Relaxed point defects in Li3MgAl7ZnTe8Sb4 (P1)

Each is one defect in a periodic cell, named by the atoms that it adds and removes. Nearby atoms may have rearranged, and its site needn't be the most stable one. Unless it was free, the lattice is the bulk crystal's, which may come from another functional.

One Te vacancy (Al14Li6Mg2Sb8Te15Zn2, charge +2), relaxed in r2SCAN+rVV10:
47
Lattice="-8.6227 -0.0005 7.1721 8.6242 -0.0066 7.174 2.1654 11.4946 -0.0055" pbc="T T T"
Sb 2.143 5.132 2.472
Te -0.002 8.92 2.53
Te 4.269 8.889 2.518
Te 0.024 1.302 2.646
Al -0.009 6.434 3.344
Al 4.311 6.408 3.3
Al 2.133 2.641 3.366
Zn -2.045 2.653 3.482
Li -2.191 10.178 3.466
Li 2.156 10.223 3.489
Te 2.148 2.699 6.041
Sb -4.298 6.441 6.02
Sb -0.002 6.432 6.028
Sb 4.258 6.408 5.992
Te -6.608 2.705 6.098
Te -2.113 2.689 6.131
Te 6.47 10.073 6.146
Te -2.161 10.16 6.202
Te 2.147 10.221 6.208
Al -6.428 5.188 6.982
Al -2.16 5.184 6.962
Al 2.13 5.169 6.991
Li -0.001 1.332 7.144
Mg -4.347 1.356 7.078
Al 4.226 8.848 7.065
Al -4.338 8.865 7.09
Al 0.035 8.873 7.078
Al 8.695 8.859 7.112
Li 8.675 1.191 7.162
Al 6.473 5.679 7.174
Mg 3.806 0.988 7.352
Sb -2.151 5.174 9.631
Sb 2.152 5.124 9.652
Sb 6.474 5.082 9.703
Te 0.002 8.916 9.682
Te 4.301 8.87 9.665
Te -4.312 1.304 9.878
Te 0.067 1.251 9.875
Te 4.326 1.34 9.969
Zn -2.076 2.655 9.975
Al -0.008 6.438 10.471
Al 4.319 6.4 10.513
Al 2.125 2.663 10.62
Li 2.164 10.146 10.642
Li -2.185 10.165 10.563
Sb 0.056 6.428 13.169
Te 2.16 10.166 13.354

One Te vacancy (Al14Li6Mg2Sb8Te15Zn2, charge -2), relaxed in r2SCAN+rVV10:
47
Lattice="-8.6227 -0.0005 7.1721 8.6242 -0.0066 7.174 2.1654 11.4946 -0.0055" pbc="T T T"
Sb 2.293 5.215 2.515
Te 0.2 8.886 2.465
Te 0.051 1.237 2.716
Li 2.743 9.778 3.172
Al 0.034 6.374 3.326
Al 4.304 7.046 3.331
Li -2.049 10.189 3.339
Al 2.148 2.676 3.358
Zn -2.068 2.685 3.479
Sb 4.325 6.346 6.046
Sb -0.019 6.393 6.048
Te 6.52 2.644 6.109
Te -6.502 2.722 6.108
Te 2.098 2.692 6.058
Te 2.213 10.101 6.114
Te 6.409 10.092 6.116
Te -2.068 10.21 6.08
Te -2.101 2.728 6.152
Sb -4.302 6.66 6.152
Al 6.435 5.108 7.041
Al -2.232 5.218 7.037
Al 2.169 5.181 7.014
Al -6.408 5.259 6.992
Al 0.026 8.872 7.012
Al 8.66 8.858 7.003
Mg -4.267 1.33 7.106
Li -0.001 1.251 7.081
Mg 4.306 1.307 7.053
Al 4.278 8.761 7.12
Li 8.606 1.256 7.151
Al -4.342 9.148 7.629
Te -0.208 8.884 9.648
Sb 6.466 5.118 9.701
Sb -2.355 5.204 9.705
Sb 2.142 5.161 9.701
Te 4.283 8.919 9.721
Te -0.023 1.386 9.807
Te 4.299 1.373 9.845
Te -4.364 1.196 9.898
Li -2.797 9.722 10.227
Al -0.115 6.36 10.496
Zn -2.205 2.745 10.592
Al 2.105 2.655 10.607
Al 4.332 6.435 10.63
Li 2.018 10.234 10.57
Sb -0.036 6.374 13.215
Te 2.089 10.197 13.283

One Te vacancy (Al14Li6Mg2Sb8Te15Zn2, charge -1, atomic moments summing to 0.4 μB), relaxed in r2SCAN+rVV10:
47
Lattice="-8.6227 -0.0005 7.1721 8.6242 -0.0066 7.174 2.1654 11.4946 -0.0055" pbc="T T T"
Sb 2.243 5.239 2.466
Te 0.087 8.914 2.515
Te 0.071 1.312 2.683
Al 4.324 6.956 3.129
Li 2.511 9.997 3.239
Al -0.006 6.396 3.32
Zn -2.096 2.689 3.439
Al 2.168 2.714 3.382
Li -2.147 10.187 3.497
Sb 4.328 6.436 5.929
Sb -0.023 6.401 6.033
Te -6.527 2.691 6.07
Te -2.092 2.656 6.109
Te 2.101 2.722 6.061
Te 6.52 2.664 6.109
Sb -4.296 6.498 6.089
Te 2.185 10.135 6.121
Te 6.436 10.126 6.113
Te -2.192 10.122 6.271
Al -2.188 5.134 6.993
Al 6.412 5.148 6.979
Al -6.453 5.203 6.952
Al 2.196 5.226 6.952
Mg -4.296 1.338 7.099
Li 0.013 1.262 7.101
Mg 4.306 1.336 7.06
Li 8.607 1.26 7.139
Al 4.279 8.811 7.094
Al 8.643 8.844 7.052
Al 0.03 8.863 7.052
Al -4.333 8.784 7.646
Sb 2.159 5.158 9.65
Sb 6.45 5.12 9.654
Sb -2.289 5.198 9.656
Te -0.098 8.913 9.688
Te 4.269 8.923 9.702
Te -0.028 1.369 9.82
Te -4.356 1.253 9.888
Te 4.301 1.329 9.852
Li -2.59 9.887 10.323
Al -0.072 6.386 10.48
Al 2.115 2.649 10.569
Zn -2.186 2.749 10.614
Al 4.331 6.437 10.563
Li 2.106 10.263 10.731
Sb -0.036 6.387 13.191
Te 2.207 10.102 13.488

One Sb vacancy (Al14Li6Mg2Sb7Te16Zn2, charge +3), relaxed in r2SCAN+rVV10:
47
Lattice="-8.6227 -0.0005 7.1721 8.6242 -0.0066 7.174 2.1654 11.4946 -0.0055" pbc="T T T"
Sb 2.103 5.057 2.426
Te 4.411 8.876 2.458
Te 0.043 8.958 2.547
Te 0.003 1.315 2.688
Al -0.047 6.458 3.254
Zn -2.113 2.68 3.43
Li -2.192 10.187 3.434
Al 2.091 2.606 3.468
Al 3.797 6.674 3.527
Li 2.244 10.232 3.456
Sb -4.403 6.456 5.964
Sb 0.042 6.458 5.97
Te -2.068 2.614 6.132
Te -6.594 2.667 6.098
Te 2.123 2.672 6.097
Sb 4.303 6.453 6.094
Te 6.547 2.636 6.203
Te -2.17 10.169 6.187
Te 2.152 10.181 6.179
Te 6.456 10.185 6.246
Al -2.184 5.133 6.262
Al -6.482 5.145 6.934
Al 2.136 5.149 6.934
Al 6.448 5.124 6.939
Mg -4.342 1.377 7.046
Al -4.367 8.893 7.013
Al 0.022 8.891 7.028
Li 0.047 1.265 7.074
Al 4.264 8.915 7.126
Al 8.648 8.917 7.127
Li 8.63 1.236 7.204
Mg 4.311 1.355 7.195
Sb 2.142 5.045 9.6
Sb 6.451 5.099 9.61
Te -0.137 8.915 9.649
Te 0.02 1.342 9.74
Te 4.234 8.913 9.719
Te -4.35 1.383 9.82
Te 4.299 1.332 9.948
Al 4.306 6.416 10.424
Al 2.113 2.59 10.643
Li 2.08 10.258 10.611
Al 0.48 6.701 10.706
Li -2.205 10.308 10.721
Zn -2.114 2.135 10.868
Sb -0.021 6.453 13.268
Te 2.131 10.193 13.343

One Sb vacancy (Al14Li6Mg2Sb7Te16Zn2, charge -3), loosely relaxed in r2SCAN+rVV10:
47
Lattice="-8.6227 -0.0005 7.1721 8.6242 -0.0066 7.174 2.1654 11.4946 -0.0055" pbc="T T T"
Sb 2.317 5.22 2.475
Te -0.058 8.955 2.527
Te 4.183 9.009 2.526
Te 0.145 1.401 2.673
Al 0.047 6.422 3.273
Al 4.635 6.462 3.292
Al 2.286 2.72 3.4
Zn -1.998 2.768 3.487
Li 2.072 10.317 3.562
Sb 0.054 6.397 5.926
Sb -4.254 6.432 6.04
Sb 4.354 6.433 6.044
Te -6.434 2.724 6.053
Te -2.023 2.75 6.146
Te 2.176 2.699 6.082
Te 6.615 2.727 6.131
Te -2.195 10.221 6.24
Te 6.435 10.167 6.199
Te 2.063 10.194 6.335
Al 6.544 5.208 7.042
Al -6.481 5.258 6.972
Li 8.695 1.324 7.123
Mg 4.425 1.39 7.09
Al 2.206 5.206 7.057
Al -2.054 5.257 7.149
Al 8.614 8.748 7.089
Al -0.068 8.751 7.133
Al 4.236 8.846 7.113
Al -4.408 8.878 7.085
Li 0.043 1.355 7.218
Mg -4.226 1.454 7.162
Sb 1.893 5.121 9.708
Sb 6.45 5.163 9.686
Al -1.686 5.553 9.69
Te -0.355 8.286 9.659
Te 4.164 8.848 9.73
Te 0.111 1.23 9.924
Te 4.455 1.309 9.88
Te -4.043 1.597 9.918
Al 2.247 2.634 10.511
Al 4.175 6.295 10.505
Li -2.12 10.297 10.453
Zn -1.537 3.264 10.64
Li 1.799 9.958 10.567
Li 6.34 10.179 10.642
Sb -0.006 6.403 13.071
Te 2.075 10.178 13.358

One Sb vacancy (Al14Li6Mg2Sb7Te16Zn2, charge +1), relaxed in r2SCAN+rVV10:
47
Lattice="-8.6227 -0.0005 7.1721 8.6242 -0.0066 7.174 2.1654 11.4946 -0.0055" pbc="T T T"
Sb 2.29 5.18 2.451
Te 4.351 8.811 2.482
Te 0.011 8.883 2.461
Te -0.015 1.372 2.773
Al 4.789 6.275 3.053
Al 2.111 2.707 3.436
Al 0.02 6.425 3.35
Li 2.185 10.193 3.443
Zn -2.106 2.778 3.572
Sb 4.393 6.371 5.851
Te -6.577 2.694 6.077
Te 2.115 2.702 6.094
Sb -4.335 6.464 6.079
Sb -0.031 6.451 6.093
Te -2.164 10.206 6.137
Te 6.537 2.651 6.228
Te 2.163 10.187 6.181
Te 6.45 10.203 6.197
Te -2.102 2.876 6.299
Al -6.538 5.201 6.918
Al 2.197 5.21 6.915
Li -0.036 1.315 7.043
Mg -4.296 1.413 7.026
Al 6.441 5.166 7.026
Al 4.287 8.804 6.981
Al 8.616 8.822 7.004
Al -4.364 8.931 7.052
Al 0.021 8.919 7.056
Li 8.628 1.276 7.249
Mg 4.298 1.371 7.201
Al -2.198 5.334 7.256
Sb 1.99 5.164 9.625
Te 4.257 8.827 9.612
Sb 6.464 5.126 9.682
Te -0.084 8.851 9.666
Te 0.021 1.314 9.755
Te -4.354 1.395 9.821
Te 4.312 1.397 9.974
Al -0.452 6.318 10.285
Al 4.272 6.384 10.52
Li 6.421 10.177 10.53
Al 2.093 2.676 10.594
Li 2.143 10.178 10.626
Li -2.204 10.265 10.594
Zn -2.112 2.153 10.882
Sb -0.111 6.383 13.062
Te 2.114 10.212 13.374

One Sb vacancy (Al14Li6Mg2Sb7Te16Zn2, charge -1), relaxed in r2SCAN+rVV10:
47
Lattice="-8.6227 -0.0005 7.1721 8.6242 -0.0066 7.174 2.1654 11.4946 -0.0055" pbc="T T T"
Sb 2.416 5.203 2.477
Te 4.28 8.817 2.504
Te -0.006 8.96 2.468
Te 0.023 1.386 2.723
Al 0.107 6.444 3.222
Al 2.121 2.746 3.434
Al 4.847 6.332 3.408
Zn -2.077 2.801 3.541
Li 2.185 10.233 3.483
Sb 0.091 6.479 5.872
Te -6.524 2.731 6.088
Te 2.142 2.724 6.094
Sb -4.192 6.393 6.068
Sb 4.36 6.435 6.084
Te 6.55 2.716 6.24
Te -2.034 2.81 6.213
Te -2.173 10.226 6.17
Te 2.159 10.229 6.237
Te 6.456 10.194 6.203
Mg -4.253 1.445 7.043
Al 2.167 5.231 7.017
Al -6.459 5.268 6.968
Al 8.644 8.776 7.036
Al 0.01 8.869 7.009
Li 0.013 1.341 7.105
Al 6.553 5.274 7.061
Al -4.342 8.847 7.062
Al 4.273 8.87 7.103
Li 8.664 1.274 7.185
Mg 4.324 1.375 7.17
Al -1.905 5.308 7.184
Te -0.202 8.605 9.584
Sb 1.751 5.187 9.672
Sb 6.45 5.175 9.696
Al -1.192 6.061 9.673
Te 4.222 8.875 9.715
Te 0.026 1.264 9.819
Te -4.335 1.389 9.844
Te 4.31 1.414 9.943
Al 4.156 6.357 10.529
Li -2.202 10.203 10.548
Al 2.094 2.717 10.59
Li 1.964 10.054 10.613
Li 6.404 10.211 10.584
Zn -2.097 2.185 10.907
Sb -0.005 6.407 13.024
Te 2.147 10.172 13.369

One Sb vacancy (Al14Li6Mg2Sb7Te16Zn2, charge -2, atomic moments summing to 0.4 μB), loosely relaxed in r2SCAN+rVV10:
47
Lattice="-8.6227 -0.0005 7.1721 8.6242 -0.0066 7.174 2.1654 11.4946 -0.0055" pbc="T T T"
Sb 2.345 5.21 2.476
Te 4.255 8.896 2.543
Te -0.033 8.967 2.504
Te 0.118 1.381 2.669
Al 0.06 6.441 3.249
Al 2.233 2.725 3.403
Al 4.719 6.352 3.365
Zn -2.019 2.762 3.488
Li 2.137 10.268 3.549
Sb 0.065 6.423 5.898
Te -6.462 2.716 6.059
Te -2.022 2.732 6.147
Te 2.15 2.704 6.077
Te 6.585 2.767 6.133
Sb -4.22 6.398 6.077
Sb 4.364 6.433 6.079
Te -2.192 10.218 6.241
Te 6.443 10.178 6.196
Te 2.08 10.201 6.322
Al -6.471 5.247 6.971
Al 2.184 5.208 7.029
Li 8.666 1.321 7.116
Mg 4.395 1.399 7.087
Mg -4.238 1.45 7.132
Al -1.972 5.22 7.143
Al 6.55 5.235 7.079
Al -0.053 8.775 7.102
Al 8.627 8.767 7.067
Al -4.382 8.852 7.095
Al 4.245 8.865 7.114
Li 0.036 1.344 7.189
Te -0.313 8.337 9.644
Sb 1.817 5.121 9.686
Sb 6.432 5.167 9.712
Al -1.413 5.639 9.678
Te 4.176 8.87 9.735
Te 0.009 1.319 9.894
Te 4.398 1.344 9.875
Te -4.081 1.601 9.903
Al 2.181 2.643 10.533
Al 4.143 6.332 10.538
Li -2.116 10.271 10.489
Zn -1.821 3.142 10.648
Li 1.829 10.006 10.578
Li 6.367 10.19 10.636
Sb -0.003 6.402 13.077
Te 2.113 10.169 13.366

One Mg vacancy (Al14Li6MgSb8Te16Zn2, charge -2), relaxed in r2SCAN+rVV10:
47
Lattice="-8.6227 -0.0005 7.1721 8.6242 -0.0066 7.174 2.1654 11.4946 -0.0055" pbc="T T T"
Sb 2.137 5.123 2.477
Te -0.014 8.903 2.509
Te 4.295 8.88 2.517
Te -0.006 1.35 2.652
Al -0.051 6.41 3.323
Al 4.324 6.385 3.35
Zn -2.222 2.645 3.415
Al 2.099 2.638 3.494
Li 2.148 10.257 3.465
Sb -4.303 6.407 6.016
Sb -0.01 6.405 6.031
Sb 4.326 6.41 6.042
Te 2.296 2.634 6.096
Te -6.562 2.691 6.065
Te -2.071 2.663 6.093
Te 6.316 2.583 6.176
Te -2.161 10.164 6.194
Te 2.171 10.187 6.223
Te 6.461 10.278 6.284
Al 6.455 5.025 6.938
Al 2.162 5.094 6.911
Al -2.161 5.125 6.993
Al -6.485 5.185 6.961
Al 4.363 8.867 7.045
Al 8.555 8.866 7.048
Mg -4.31 1.406 7.085
Li 0.111 1.378 7.111
Li 8.505 1.368 7.112
Al -4.364 8.853 7.074
Al 0.045 8.853 7.076
Sb 2.138 5.102 9.618
Sb 6.464 5.078 9.625
Te 4.279 1.36 9.71
Sb -2.165 5.086 9.657
Te -0.014 8.905 9.692
Te 4.289 8.865 9.679
Te -4.332 1.367 9.841
Te -0.005 1.352 9.827
Al -0.024 6.394 10.498
Al 4.324 6.37 10.472
Al 2.182 2.586 10.554
Li 2.168 10.255 10.634
Li 6.429 10.294 10.568
Li -2.187 10.238 10.701
Zn -2.102 2.7 10.767
Sb -0.04 6.4 13.201
Te 2.13 10.175 13.396

One Mg vacancy (Al14Li6MgSb8Te16Zn2, charge -1, atomic moments summing to 0.6 μB), relaxed in r2SCAN+rVV10:
47
Lattice="-8.6227 -0.0005 7.1721 8.6242 -0.0066 7.174 2.1654 11.4946 -0.0055" pbc="T T T"
Sb 2.144 5.135 2.471
Te -0.007 8.897 2.516
Te 4.299 8.903 2.515
Te 0.011 1.356 2.688
Al -0.044 6.41 3.327
Al 4.32 6.415 3.337
Zn -2.211 2.647 3.444
Al 2.15 2.65 3.451
Li 2.151 10.249 3.473
Sb -4.321 6.396 6.019
Sb -0.009 6.386 6.033
Sb 4.3 6.465 6.032
Te -2.024 2.648 6.111
Te 2.506 2.642 6.082
Te 6.204 2.636 6.119
Te -6.609 2.657 6.077
Te -2.161 10.131 6.171
Te 2.161 10.196 6.226
Te 6.468 10.271 6.289
Al 2.176 5.117 6.935
Mg -4.305 1.374 7.037
Al -2.176 5.118 6.985
Al 6.389 5.101 6.982
Al -6.496 5.158 6.959
Li 8.424 1.301 7.146
Li 0.195 1.366 7.127
Al -4.367 8.844 7.077
Al 0.046 8.845 7.084
Al 8.536 8.839 7.065
Al 4.347 8.906 7.067
Sb -2.176 5.108 9.647
Sb 2.141 5.111 9.632
Te 4.292 1.379 9.699
Sb 6.457 5.081 9.651
Te -0.009 8.901 9.697
Te 4.295 8.881 9.692
Te -4.321 1.329 9.803
Te -0.007 1.36 9.851
Al -0.03 6.396 10.497
Al 4.321 6.389 10.484
Al 2.19 2.601 10.568
Li 2.167 10.249 10.636
Li 6.448 10.301 10.555
Zn -2.155 2.702 10.659
Li -2.174 10.215 10.717
Sb -0.059 6.369 13.201
Te 2.107 10.128 13.389

One Zn vacancy (Al14Li6Mg2Sb8Te16Zn, charge -2), relaxed in r2SCAN+rVV10:
47
Lattice="-8.6227 -0.0005 7.1721 8.6242 -0.0066 7.174 2.1654 11.4946 -0.0055" pbc="T T T"
Sb 2.149 5.122 2.477
Te 4.288 8.836 2.512
Te -0.002 8.902 2.509
Te -0.034 1.33 2.655
Al 4.436 6.311 3.28
Al -0.023 6.402 3.346
Al 2.132 2.586 3.361
Li -2.191 10.228 3.419
Zn -2.126 2.712 3.476
Li 2.171 10.237 3.459
Te -6.523 2.701 6.049
Te 6.506 2.711 5.953
Sb -4.292 6.42 6.042
Sb 4.346 6.414 6.01
Te -2.11 2.682 6.113
Te 2.081 2.695 6.057
Sb -0.038 6.416 6.051
Te -2.166 10.193 6.201
Te 2.15 10.191 6.215
Te 6.458 10.2 6.209
Al 6.455 5.056 6.996
Al -6.488 5.195 6.954
Al 2.169 5.193 6.953
Li 8.528 1.398 7.121
Mg 4.396 1.48 7.09
Al -2.17 5.146 7.11
Al 4.282 8.844 7.069
Al 8.64 8.843 7.057
Al -4.358 8.863 7.077
Al 0.019 8.861 7.09
Li -0.002 1.331 7.213
Mg -4.325 1.417 7.191
Sb 2.13 5.119 9.643
Sb -2.156 4.8 9.735
Sb 6.463 5.111 9.659
Te -0.011 8.882 9.698
Te 4.279 8.866 9.686
Te -4.304 1.39 9.905
Te -0.046 1.366 9.863
Te 4.319 1.357 9.864
Al -0.144 6.343 10.446
Al 2.063 2.578 10.519
Al 4.312 6.374 10.515
Li -2.212 10.272 10.56
Li 2.168 10.304 10.599
Sb -0.049 6.405 13.181
Te 2.145 10.201 13.385

One Zn vacancy (Al14Li6Mg2Sb8Te16Zn, charge -1, atomic moments summing to 0.5 μB), relaxed in r2SCAN+rVV10:
47
Lattice="-8.6227 -0.0005 7.1721 8.6242 -0.0066 7.174 2.1654 11.4946 -0.0055" pbc="T T T"
Sb 2.116 5.102 2.473
Te 4.333 8.765 2.533
Te 0.008 8.909 2.516
Te -0.033 1.292 2.624
Al 2.1 2.58 3.358
Zn -2.131 2.684 3.434
Al 4.355 6.252 3.362
Al -0.029 6.418 3.353
Li -2.183 10.216 3.435
Li 2.206 10.202 3.472
Te 6.49 2.777 5.92
Te -6.537 2.679 6.04
Te 2.066 2.68 6.05
Te -2.117 2.592 6.073
Sb -4.291 6.387 6.064
Sb -0.032 6.391 6.061
Sb 4.344 6.423 6.057
Te -2.17 10.158 6.222
Te 2.127 10.18 6.236
Te 6.464 10.2 6.195
Mg 4.395 1.482 7.05
Al -2.161 5.038 7.003
Al 6.455 5.082 7.031
Al -6.485 5.164 6.959
Al 2.17 5.171 6.952
Li 8.498 1.402 7.085
Al -4.355 8.835 7.095
Al 0.008 8.83 7.116
Al 4.28 8.87 7.084
Al 8.65 8.868 7.063
Li 0.009 1.306 7.193
Mg -4.353 1.378 7.17
Sb 2.197 5.122 9.638
Sb -2.111 4.891 9.685
Sb 6.466 5.113 9.682
Te -0.034 8.827 9.724
Te 4.251 8.908 9.705
Te 4.3 1.331 9.83
Te -0.136 1.588 9.834
Te -4.263 1.51 9.885
Al 2.097 2.608 10.523
Al -0.012 6.313 10.539
Al 4.338 6.415 10.534
Li -2.197 10.333 10.539
Li 2.1 10.415 10.571
Sb -0.037 6.41 13.236
Te 2.166 10.188 13.376

One Al vacancy (Al13Li6Mg2Sb8Te16Zn2, charge -3), loosely relaxed in r2SCAN+rVV10:
47
Lattice="-8.6227 -0.0005 7.1721 8.6242 -0.0066 7.174 2.1654 11.4946 -0.0055" pbc="T T T"
Sb 2.136 5.116 2.487
Te 0.006 8.897 2.524
Te 4.272 8.867 2.519
Te -0.016 1.326 2.62
Zn -2.134 2.73 3.415
Al -0.058 6.395 3.436
Al 4.327 6.374 3.445
Al 2.101 2.61 3.492
Li 2.155 10.252 3.5
Sb -4.292 6.41 6.029
Te -6.534 2.699 6.083
Te -2.097 2.704 6.093
Te 6.507 2.709 6.11
Te 2.093 2.763 6.055
Sb 0.205 6.297 6.092
Sb 4.072 6.305 6.1
Te -2.165 10.174 6.209
Te 2.145 10.188 6.24
Te 6.477 10.18 6.217
Al 6.336 5.233 6.949
Mg 4.225 1.438 7.044
Al -6.476 5.209 6.997
Al -2.065 5.231 6.952
Al 0.032 8.738 7.02
Al 4.281 8.748 7.013
Li 0.061 1.347 7.101
Li 8.589 1.314 7.108
Mg -4.291 1.402 7.09
Al -4.345 8.84 7.081
Al 8.638 8.837 7.085
Sb 2.132 5.122 9.43
Sb -2.163 5.143 9.637
Sb 6.439 5.142 9.633
Te 4.299 8.842 9.658
Te -0.01 8.865 9.661
Te 0.013 1.343 9.843
Te -4.323 1.335 9.853
Te 4.266 1.36 9.857
Al 0.054 6.343 10.504
Al 4.218 6.326 10.499
Zn -2.117 2.733 10.611
Al 2.105 2.764 10.571
Li -2.171 10.188 10.608
Li 2.161 10.216 10.587
Li 6.424 10.206 10.596
Sb -0.045 6.402 13.209
Te 2.151 10.166 13.37

One Al vacancy (Al13Li6Mg2Sb8Te16Zn2, charge -2, atomic moments summing to 0.5 μB), loosely relaxed in r2SCAN+rVV10:
47
Lattice="-8.6227 -0.0005 7.1721 8.6242 -0.0066 7.174 2.1654 11.4946 -0.0055" pbc="T T T"
Sb 2.113 5.093 2.443
Te 0 8.909 2.522
Te 4.261 8.877 2.526
Te 0.008 1.328 2.63
Zn -2.119 2.708 3.419
Al -0.042 6.411 3.395
Al 4.282 6.367 3.359
Li -2.2 10.22 3.425
Al 2.125 2.606 3.486
Li 2.148 10.26 3.5
Te 2.162 2.872 6.049
Sb 4.062 6.344 6.047
Sb -4.257 6.402 6.049
Te -6.521 2.686 6.063
Te -2.056 2.688 6.095
Te 6.49 2.651 6.107
Sb 0.243 6.364 6.061
Te 6.415 10.115 6.211
Te -2.177 10.17 6.21
Te 2.128 10.238 6.242
Mg 4.197 1.379 7.041
Al 6.299 5.135 6.992
Al -6.486 5.191 6.959
Al -2.022 5.185 6.981
Al 0.027 8.798 7.046
Li 8.604 1.301 7.113
Mg -4.274 1.403 7.092
Li 0.132 1.395 7.1
Al -4.36 8.839 7.087
Al 4.194 8.791 7.073
Al 8.612 8.819 7.089
Sb 2.143 5.133 9.431
Sb -2.15 5.137 9.658
Sb 6.429 5.129 9.662
Te 4.284 8.848 9.692
Te -0.012 8.879 9.679
Te 0.03 1.355 9.831
Te 4.285 1.358 9.847
Te -4.306 1.33 9.855
Al 4.219 6.335 10.53
Al 0.059 6.362 10.509
Zn -2.105 2.714 10.607
Al 2.128 2.758 10.557
Li -2.177 10.187 10.607
Li 2.153 10.238 10.594
Sb -0.099 6.381 13.211
Te 2.125 10.142 13.371

One interstitial Te atom (Al14Li6Mg2Sb8Te17Zn2, charge -2), loosely relaxed in r2SCAN+rVV10:
49
Lattice="-8.6227 -0.0005 7.1721 8.6242 -0.0066 7.174 2.1654 11.4946 -0.0055" pbc="T T T"
Te 4.305 8.887 2.44
Te -0.065 1.409 2.522
Sb 2.123 5.049 2.472
Te 0.242 8.829 2.683
Al 4.265 6.421 3.3
Zn -2.199 2.732 3.352
Al -0.044 6.348 3.371
Al 2.085 2.565 3.533
Li 2.269 10.389 3.743
Li 6.338 10.313 3.813
Te 4.329 11.468 5.335
Te -2.076 2.527 6.016
Te -6.542 2.617 5.956
Sb -4.314 6.337 6
Sb 4.36 6.73 5.977
Te 6.402 2.707 6.068
Te 2.109 3.21 6.137
Sb -0.221 6.398 6.061
Te -2.297 10.157 6.088
Te 1.652 9.958 6.435
Te 7.031 10.008 6.508
Li 0.172 1.174 6.944
Mg 4.133 1.285 6.883
Al 4.341 9.267 6.878
Mg -4.323 1.322 7.014
Li 8.53 1.262 6.991
Al -2.222 4.96 6.976
Al -6.47 5.066 6.954
Al 6.354 5.195 6.952
Al 2.148 5.647 6.956
Al -4.329 8.784 7.035
Al -0.391 8.738 7.244
Al 9.001 8.634 7.268
Sb -2.209 5.109 9.639
Sb 2.113 5.249 9.623
Sb 6.389 5.165 9.616
Te 4.299 8.993 9.582
Te -0.02 1.368 9.717
Te 4.244 1.367 9.715
Te -4.321 1.373 9.761
Te -0.203 8.906 9.844
Al 2.096 2.688 10.444
Li 6.561 10.177 10.425
Al 4.292 6.516 10.471
Li 2.1 10.23 10.514
Zn -2.148 2.704 10.586
Al -0.094 6.414 10.564
Sb 0.003 6.287 13.248
Te 2.25 10.076 13.305

One interstitial Te atom (Al14Li6Mg2Sb8Te17Zn2, charge -1, atomic moments summing to 0.6 μB), loosely relaxed in r2SCAN+rVV10:
49
Lattice="-8.6227 -0.0005 7.1721 8.6242 -0.0066 7.174 2.1654 11.4946 -0.0055" pbc="T T T"
Sb 2.125 5.126 2.447
Te 4.31 8.883 2.404
Te -0.028 1.384 2.61
Te 0.192 8.868 2.586
Al -0.056 6.395 3.349
Al 4.294 6.429 3.289
Zn -2.175 2.731 3.395
Al 2.101 2.667 3.465
Li 6.38 10.242 3.713
Li 2.264 10.309 3.671
Te 4.373 11.286 5.374
Te -6.56 2.633 5.988
Sb -4.312 6.352 5.979
Sb -0.202 6.432 6.043
Sb 4.356 6.663 5.972
Te -2.091 2.553 6.058
Te 6.424 2.695 6.093
Te 2.075 3.125 6.102
Te -2.317 10.201 6.084
Te 1.675 9.955 6.399
Te 6.959 10.061 6.562
Al -6.467 5.096 6.932
Al 2.136 5.576 6.941
Li 0.129 1.204 7.002
Mg 4.138 1.354 6.959
Al -2.217 4.998 6.969
Al 6.375 5.183 6.96
Al -4.346 8.797 6.999
Al 4.289 9.152 6.953
Li 8.542 1.274 7.073
Mg -4.342 1.356 7.068
Al 9.014 8.65 7.166
Al -0.422 8.783 7.212
Sb -2.201 5.096 9.63
Sb 6.412 5.15 9.62
Sb 2.118 5.22 9.608
Te 4.287 8.97 9.615
Te -0.012 1.363 9.742
Te -4.329 1.377 9.83
Te 4.258 1.376 9.765
Te -0.159 8.904 9.809
Li 6.529 10.202 10.439
Al 2.099 2.683 10.48
Al -0.083 6.401 10.525
Al 4.296 6.481 10.458
Li 2.108 10.247 10.516
Zn -2.128 2.702 10.613
Sb -0.003 6.296 13.208
Te 2.244 10.129 13.283

One interstitial Te atom (Al14Li6Mg2Sb8Te17Zn2, charge -3, atomic moments summing to 0.4 μB), relaxed in r2SCAN+rVV10:
49
Lattice="-8.6227 -0.0005 7.1721 8.6242 -0.0066 7.174 2.1654 11.4946 -0.0055" pbc="T T T"
Te -0.109 1.381 2.424
Sb 2.127 4.948 2.539
Te 4.272 8.852 2.461
Te 0.212 8.808 2.668
Zn -2.183 2.722 3.31
Al 4.256 6.375 3.332
Al -0.022 6.317 3.386
Al 2.081 2.404 3.618
Li 6.311 10.338 3.746
Li 2.229 10.406 3.719
Te 2.138 0.115 5.227
Te -2.04 2.541 5.982
Te -6.546 2.603 5.958
Sb 4.384 6.767 5.994
Te 6.389 2.701 6.052
Sb -4.309 6.285 6.068
Sb -0.199 6.418 6.08
Te -2.338 10.132 6.077
Te 2.108 3.296 6.227
Te 1.613 10.028 6.403
Te 7.043 10.08 6.424
Li 0.2 1.218 6.943
Li 8.499 1.226 6.927
Mg 4.089 1.331 6.877
Al 4.341 9.347 6.868
Mg -4.287 1.312 6.952
Al -6.473 5.034 7.02
Al -2.182 4.955 7.004
Al 6.339 5.195 6.957
Al 2.18 5.719 7.03
Al -4.343 8.745 7.056
Al 8.948 8.658 7.247
Al -0.389 8.77 7.227
Sb 6.389 5.168 9.626
Te 4.298 8.95 9.569
Te -4.255 1.36 9.675
Te 0.008 1.358 9.718
Te 4.241 1.356 9.718
Sb -2.184 5.105 9.665
Sb 2.137 5.283 9.685
Te -0.207 8.904 9.837
Al 2.11 2.705 10.446
Li 6.529 10.158 10.423
Li 2.115 10.207 10.497
Zn -2.129 2.683 10.568
Al -0.081 6.42 10.603
Al 4.32 6.526 10.557
Sb 0.005 6.28 13.284
Te 2.251 10.028 13.291
